Relaxed structures from a DFT study of F at the asymmetric 35.4° grain boundary (1 -4 1)/(-11 -4 5) (Σ27) in L12 Al3Sc

They can include metastable forms and reference structures, such as a clean host or a free molecule. Learned potentials proposed many of the starting structures, and made any amorphous part.

The guest in the perfect crystal (Al108FSc36), relaxed in r2SCAN:
145
Lattice="14.7345 0 0 -5.6671 13.6011 0 4.5337 6.8005 12.2598" pbc="T T T"
Al 2.83 0.568 0.001
Sc 5.666 1.133 0.008
Sc 11.342 2.281 0.014
Al -0.563 2.839 0.001
Sc 2.271 3.401 0.006
Al 5.103 3.965 0.006
Sc 7.934 4.549 0.017
Al 10.774 5.113 0.013
Sc -1.125 5.674 0.01
Al 1.704 6.236 0.006
Sc 4.538 6.786 0.015
Al 7.375 7.365 0.012
Sc 10.209 7.939 0.009
Al -1.696 8.504 0.009
Sc 1.136 9.071 0.011
Sc 6.812 10.196 0.015
Sc -2.264 11.338 0.005
Al 0.562 11.902 0.011
Al 6.218 13.034 0.015
Al 8.483 1.725 0.059
Al 3.96 9.606 0.059
Sc 3.378 12.465 0.067
Al 1.131 1.701 2.043
Al 3.966 2.264 2.048
Al 3.403 5.098 2.049
Al 6.239 5.667 2.05
Al 11.908 6.806 2.05
Al 11.339 9.638 2.048
Al 10.765 12.467 2.045
Al 7.369 14.735 2.049
Al 6.796 2.84 2.055
Al 9.64 3.414 2.055
Al 12.477 3.974 2.051
Al 0.572 4.536 2.052
Al 9.076 6.239 2.052
Al 0.005 7.369 2.055
Al 2.832 7.926 2.057
Al 5.675 8.498 2.053
Al 8.51 9.071 2.052
Al -0.565 10.205 2.05
Al 2.26 10.77 2.064
Al 5.112 11.339 2.064
Al 7.933 11.908 2.05
Al -1.136 13.036 2.051
Al 1.692 13.6 2.064
Al 4.544 14.174 2.065
Sc 11.339 2.27 4.092
Al 14.171 2.832 4.086
Sc 2.271 3.397 4.09
Al 5.109 3.966 4.083
Sc 7.937 4.539 4.09
Al 10.771 5.106 4.082
Sc 13.608 5.671 4.1
Al 1.709 6.235 4.107
Sc 4.552 6.804 4.081
Al 7.378 7.372 4.093
Sc 10.204 7.94 4.09
Al 13.036 8.507 4.087
Sc 1.138 9.073 4.094
Al 3.978 9.642 4.083
Sc 6.81 10.204 4.093
Al 9.639 10.772 4.092
Sc 12.467 11.335 4.09
Al 0.567 11.906 4.098
Sc 3.404 12.473 4.095
Al 6.241 13.038 4.1
Sc 9.072 13.604 4.091
Al -2.83 14.166 4.087
Sc 0.003 14.737 4.092
Al 2.838 15.306 4.094
Al 12.453 3.956 6.112
Al 15.318 4.534 6.144
Al 3.453 5.08 6.104
Al 6.248 5.674 6.131
Al 9.064 6.243 6.132
Al 11.881 6.81 6.111
Al 14.75 7.376 6.144
Al 2.876 7.977 6.104
Al 5.683 8.508 6.132
Al 8.509 9.074 6.136
Al 11.335 9.641 6.132
Al -0.562 10.212 6.131
Al 2.276 10.788 6.131
Al 5.11 11.341 6.137
Al 7.942 11.902 6.135
Al 10.773 12.469 6.133
Al -1.124 13.033 6.131
Al 1.71 13.612 6.135
Al 4.542 14.172 6.138
Al 7.371 14.733 6.133
Al 10.207 15.295 6.129
Al -1.688 15.855 6.127
Al 1.141 16.438 6.134
Al 3.962 16.995 6.134
Al 16.567 6.264 7.96
Sc 13.496 5.648 8.1
Sc 7.939 4.536 8.179
Al 10.739 5.097 8.17
Sc 4.552 6.808 8.175
Al 7.377 7.373 8.182
Sc 10.213 7.934 8.181
Al 13.052 8.507 8.184
Sc 1.157 9.131 8.161
Al 3.987 9.651 8.181
Sc 6.812 10.207 8.18
Al 9.645 10.767 8.18
Sc 12.476 11.338 8.177
Al 0.578 11.92 8.172
Sc 3.41 12.478 8.179
Al 6.244 13.042 8.18
Sc 9.077 13.601 8.177
Al 11.915 14.157 8.172
Sc 0.008 14.737 8.178
Al 2.842 15.305 8.181
Sc 5.678 15.877 8.181
Al 8.52 16.438 8.184
Sc 11.38 16.955 8.16
Al -0.545 17.567 8.181
F 15.254 5.999 9.364
Al 9.065 6.236 10.223
Al 11.915 6.8 10.233
Al 2.834 7.955 10.208
Al 5.669 8.507 10.22
Al 8.508 9.069 10.223
Al 11.351 9.631 10.227
Al 14.177 10.264 10.231
Al 2.285 10.785 10.227
Al 5.11 11.342 10.223
Al 7.939 11.902 10.222
Al 10.772 12.456 10.224
Al 13.603 13.048 10.225
Al 1.71 13.608 10.225
Al 4.543 14.176 10.224
Al 7.382 14.744 10.226
Al 10.232 15.249 10.231
Al 13.054 15.866 10.227
Al 1.146 16.434 10.223
Al 3.966 17.002 10.224
Al 6.814 17.576 10.234
Al 12.473 18.688 10.207
Al 0.569 19.268 10.221
Al 14.609 7.564 10.314
Al 9.592 17.907 10.314
Sc 19.255 6.8 12.253
Al 14.173 17.571 12.259
